Relaxed crystal structures

Cu2MgIn2S5 (I-42d), relaxed in r2SCAN+rVV10:
{"group": "I-42d", "cell": {"a": 5.533, "c": 55.511}, "sites": [["Mg", "4a", 0, 0, 0], ["Mg", "4b", 0, 0, 0.5], ["Cu", "8c", 0, 0, 0.1994], ["Cu", "8c", 0, 0, 0.3998], ["In", "8c", 0, 0, 0.1003], ["In", "8c", 0, 0, 0.301], ["S", "16e", 0.2378, 0.2619, 0.026], ["S", "16e", 0.7508, 0.2787, 0.0755], ["S", "8d", 0.2791, 0.25, 0.125]]}
